Relaxed crystal structures

SrMgGe (Pnma), relaxed in HSE06:
{"group": "Pnma", "cell": {"a": 7.843, "b": 4.619, "c": 8.566}, "sites": [["Sr", "4c", 0.0152, 0.25, 0.1841], ["Mg", "4c", 0.1424, 0.25, 0.5634], ["Ge", "4c", 0.2805, 0.25, 0.8905]]}

SrGe2 (P-3m1), relaxed in HSE06:
{"group": "P-3m1", "cell": {"a": 4.116, "c": 5.202}, "sites": [["Sr", "1a", 0, 0, 0], ["Ge", "2d", "1/3", "2/3", 0.4049]]}

K2SrGe4 (R3m), relaxed in HSE06:
{"group": "R3m", "cell": {"a": 6.519, "c": 17.568}, "sites": [["K", "3a", 0, 0, 0.789], ["K", "3a", 0, 0, 0.4984], ["Sr", "3a", 0, 0, 0.2746], ["Ge", "3a", 0, 0, 0.0935], ["Ge", "9b", 0.8681, 0.1319, 0.9753]]}

Cs2SrGe4 (I-4), relaxed in r2SCAN:
{"group": "I-4", "cell": {"a": 7.366, "c": 9.855}, "sites": [["Cs", "2b", 0, 0, 0.5], ["Cs", "2c", 0, 0.5, 0.25], ["Sr", "2d", 0, 0.5, 0.75], ["Ge", "8g", 0.1538, 0.0802, 0.0887]]}

Cs2SrGe4 (R3), relaxed in HSE06:
{"group": "R3", "cell": {"a": 6.747, "c": 18.349}, "sites": [["Cs", "3a", 0, 0, 0], ["Cs", "3a", 0, 0, 0.2996], ["Sr", "3a", 0, 0, 0.5189], ["Ge", "3a", 0, 0, 0.6983], ["Ge", "9b", 0.1089, 0.856, 0.8119]]}

Cs2CaGe4 (R3), relaxed in HSE06:
{"group": "R3", "cell": {"a": 7.098, "c": 17.581}, "sites": [["Cs", "3a", 0, 0, 0], ["Cs", "3a", 0, 0, 0.2622], ["Ca", "3a", 0, 0, 0.506], ["Ge", "3a", 0, 0, 0.6719], ["Ge", "9b", -0.0369, 0.7785, 0.7892]]}

Rb2SrGe4 (R3m), relaxed in HSE06:
{"group": "R3m", "cell": {"a": 6.598, "c": 17.974}, "sites": [["Rb", "3a", 0, 0, 0], ["Rb", "3a", 0, 0, 0.2968], ["Sr", "3a", 0, 0, 0.5177], ["Ge", "3a", 0, 0, 0.6978], ["Ge", "9b", 0.1302, 0.8698, 0.8135]]}
